Relaxed crystal structures

Li2CaNiO3 (R3m), relaxed in r2SCAN:
{"group": "R3m", "cell": {"a": 3.205, "c": 23.056}, "sites": [["O", "3a", 0, 0, 0], ["Ni", "3a", 0, 0, 0.3827], ["O", "3a", 0, 0, 0.7628], ["Ca", "3a", 0, 0, 0.1568], ["O", "3a", 0, 0, 0.552], ["Li", "3a", 0, 0, 0.915], ["Li", "3a", 0, 0, 0.6408]]}

Li2CaNiS3 (R3m), relaxed in r2SCAN:
{"group": "R3m", "cell": {"a": 3.836, "c": 27.842}, "sites": [["S", "3a", 0, 0, 0], ["Ni", "3a", 0, 0, 0.3797], ["S", "3a", 0, 0, 0.7574], ["Ca", "3a", 0, 0, 0.1522], ["S", "3a", 0, 0, 0.5468], ["Li", "3a", 0, 0, 0.9109], ["Li", "3a", 0, 0, 0.6372]]}

Ca2Mg4NiS7 (R-3m), relaxed in r2SCAN:
{"group": "R-3m", "cell": {"a": 3.747, "c": 64.221}, "sites": [["Ni", "3a", 0, 0, 0], ["S", "6c", 0, 0, 0.3536], ["Mg", "6c", 0, 0, 0.7104], ["S", "6c", 0, 0, 0.0669], ["Mg", "6c", 0, 0, 0.4234], ["S", "6c", 0, 0, 0.7795], ["Ca", "6c", 0, 0, 0.1398], ["S", "3b", 0, 0, 0.5]]}

Ca2Mg3CdNiS7 (R3m), relaxed in r2SCAN:
{"group": "R3m", "cell": {"a": 3.771, "c": 64.73}, "sites": [["Ni", "3a", 0, 0, 0], ["S", "3a", 0, 0, 0.3532], ["Cd", "3a", 0, 0, 0.7119], ["S", "3a", 0, 0, 0.0702], ["Mg", "3a", 0, 0, 0.4263], ["S", "3a", 0, 0, 0.7821], ["Ca", "3a", 0, 0, 0.1421], ["S", "3a", 0, 0, 0.502], ["Ca", "3a", 0, 0, 0.8619], ["S", "3a", 0, 0, 0.2219], ["Mg", "3a", 0, 0, 0.5777], ["S", "3a", 0, 0, 0.934], ["Mg", "3a", 0, 0, 0.2903], ["S", "3a", 0, 0, 0.6467]]}

Ca2Mg4NiSe7 (R-3m), relaxed in r2SCAN:
{"group": "R-3m", "cell": {"a": 3.928, "c": 67.381}, "sites": [["Ni", "3a", 0, 0, 0], ["Se", "6c", 0, 0, 0.3536], ["Mg", "6c", 0, 0, 0.7106], ["Se", "6c", 0, 0, 0.0671], ["Mg", "6c", 0, 0, 0.4238], ["Se", "6c", 0, 0, 0.7799], ["Ca", "6c", 0, 0, 0.1401], ["Se", "3b", 0, 0, 0.5]]}

Ca4MgCdNiS7 (R3m), relaxed in r2SCAN:
{"group": "R3m", "cell": {"a": 3.874, "c": 66.305}, "sites": [["Ni", "3a", 0, 0, 0], ["S", "3a", 0, 0, 0.3524], ["Cd", "3a", 0, 0, 0.7099], ["S", "3a", 0, 0, 0.0666], ["Ca", "3a", 0, 0, 0.4254], ["S", "3a", 0, 0, 0.7841], ["Ca", "3a", 0, 0, 0.143], ["S", "3a", 0, 0, 0.5017], ["Ca", "3a", 0, 0, 0.8605], ["S", "3a", 0, 0, 0.2193], ["Ca", "3a", 0, 0, 0.5781], ["S", "3a", 0, 0, 0.937], ["Mg", "3a", 0, 0, 0.292], ["S", "3a", 0, 0, 0.6475]]}

Ca4Zn2NiO2S5 (C2/m), relaxed in r2SCAN:
{"group": "C2/m", "cell": {"a": 42.579, "b": 3.788, "c": 6.582, "beta": 93.82}, "sites": [["Ca", "4i", 0.0409, 0, 0.3506], ["Ca", "4i", 0.1229, 0, 0.052], ["Ca", "4i", 0.377, 0, 0.4479], ["Ca", "4i", 0.4591, 0, 0.1494], ["Zn", "4i", 0.188, 0, 0.4544], ["Zn", "4i", 0.312, 0, 0.0435], ["Ni", "4i", 0.2499, 0, 0.7484], ["O", "4i", 0.1461, 0, 0.3937], ["O", "4i", 0.3539, 0, 0.1058], ["S", "2a", 0, 0, 0], ["S", "2d", 0, 0.5, 0.5], ["S", "4i", 0.0804, 0, 0.7006], ["S", "4i", 0.219, 0, 0.0351], ["S", "4i", 0.281, 0, 0.4649], ["S", "4i", 0.4196, 0, 0.7993]]}

Ca2Mg2Cd2NiO7 (R-3m), relaxed in r2SCAN:
{"group": "R-3m", "cell": {"a": 3.192, "c": 54.957}, "sites": [["Ni", "3a", 0, 0, 0], ["O", "6c", 0, 0, 0.3533], ["Cd", "6c", 0, 0, 0.7127], ["O", "6c", 0, 0, 0.0725], ["Mg", "6c", 0, 0, 0.4264], ["O", "6c", 0, 0, 0.7813], ["Ca", "6c", 0, 0, 0.1406], ["O", "3b", 0, 0, 0.5]]}

Ca5CdNiSe7 (R3m), relaxed in r2SCAN:
{"group": "R3m", "cell": {"a": 4.092, "c": 69.913}, "sites": [["Ni", "3a", 0, 0, 0], ["Se", "3a", 0, 0, 0.3528], ["Cd", "3a", 0, 0, 0.7097], ["Se", "3a", 0, 0, 0.0658], ["Ca", "3a", 0, 0, 0.4242], ["Se", "3a", 0, 0, 0.7824], ["Ca", "3a", 0, 0, 0.1408], ["Se", "3a", 0, 0, 0.499], ["Ca", "3a", 0, 0, 0.8573], ["Se", "3a", 0, 0, 0.2155], ["Ca", "3a", 0, 0, 0.5738], ["Se", "3a", 0, 0, 0.932], ["Ca", "3a", 0, 0, 0.2903], ["Se", "3a", 0, 0, 0.6488]]}

Ca2Mg3CdNiS7 (R3m), relaxed in HSE06:
{"group": "R3m", "cell": {"a": 3.773, "c": 64.609}, "sites": [["Ni", "3a", 0, 0, 0], ["S", "3a", 0, 0, 0.3538], ["Cd", "3a", 0, 0, 0.7125], ["S", "3a", 0, 0, 0.0704], ["Ca", "3a", 0, 0, 0.4303], ["S", "3a", 0, 0, 0.7904], ["Mg", "3a", 0, 0, 0.1462], ["S", "3a", 0, 0, 0.5025], ["Mg", "3a", 0, 0, 0.8587], ["S", "3a", 0, 0, 0.2149], ["Mg", "3a", 0, 0, 0.5712], ["S", "3a", 0, 0, 0.9269], ["Ca", "3a", 0, 0, 0.2871], ["S", "3a", 0, 0, 0.6472]]}

Ca2Mg3CdNiS7 (P1), relaxed in r2SCAN:
{"group": "P1", "cell": {"a": 6.573, "b": 6.568, "c": 6.503, "alpha": 99.96, "beta": 99, "gamma": 99.69}, "sites": [["Ni", "1a", 0, 0, 0], ["Ca", "1a", 0.1436, 0.5723, 0.2856], ["Mg", "1a", 0.2843, 0.1394, 0.5673], ["Cd", "1a", 0.4271, 0.7107, 0.8586], ["Mg", "1a", 0.573, 0.274, 0.1378], ["Mg", "1a", 0.7125, 0.8567, 0.4302], ["Ca", "1a", 0.8638, 0.4241, 0.7158], ["S", "1a", 0.5035, 0.4906, 0.491], ["S", "1a", 0.6553, 0.0568, 0.7916], ["S", "1a", 0.7787, 0.6525, 0.0822], ["S", "1a", 0.9244, 0.1858, 0.3325], ["S", "1a", 0.0708, 0.811, 0.6657], ["S", "1a", 0.2257, 0.3277, 0.9232], ["S", "1a", 0.3533, 0.9455, 0.2183]]}

Ca2Mg3CdNiS7 (Pc), relaxed in r2SCAN:
{"group": "Pc", "cell": {"a": 22.941, "b": 4, "c": 6.967, "beta": 90.07}, "sites": [["Ca", "2a", 0, 0.2493, 0], ["Ca", "2a", 0.4434, 0.2498, 0.0005], ["Mg", "2a", 0.1601, 0.2502, 0.3326], ["Mg", "2a", 0.6034, 0.2517, 0.6693], ["Mg", "2a", 0.8672, 0.2557, 0.3322], ["Cd", "2a", 0.3058, 0.25, 0.6665], ["Ni", "2a", 0.7389, 0.2262, 0.0054], ["S", "2a", 0.0562, 0.2506, 0.3327], ["S", "2a", 0.1978, 0.2498, 0.6653], ["S", "2a", 0.3557, 0.25, 0.3341], ["S", "2a", 0.4994, 0.2503, 0.6683], ["S", "2a", 0.6407, 0.2484, 0.0019], ["S", "2a", 0.7623, 0.2774, 0.3339], ["S", "2a", 0.9106, 0.2452, 0.6652]]}

Ca2Mg3CdNiS7 (R-3m), relaxed in r2SCAN:
{"group": "R-3m", "cell": {"a": 3.777, "c": 128.775}, "sites": [["S", "3a", 0, 0, 0], ["Ni", "6c", 0, 0, 0.6771], ["S", "6c", 0, 0, 0.353], ["Ca", "6c", 0, 0, 0.033], ["S", "6c", 0, 0, 0.713], ["Cd", "6c", 0, 0, 0.392], ["S", "6c", 0, 0, 0.071], ["Ca", "6c", 0, 0, 0.751], ["S", "6c", 0, 0, 0.4311], ["Mg", "6c", 0, 0, 0.1091], ["S", "6c", 0, 0, 0.7873], ["Mg", "6c", 0, 0, 0.4655], ["S", "6c", 0, 0, 0.1436], ["Mg", "6c", 0, 0, 0.8218], ["S", "3b", 0, 0, 0.5]]}
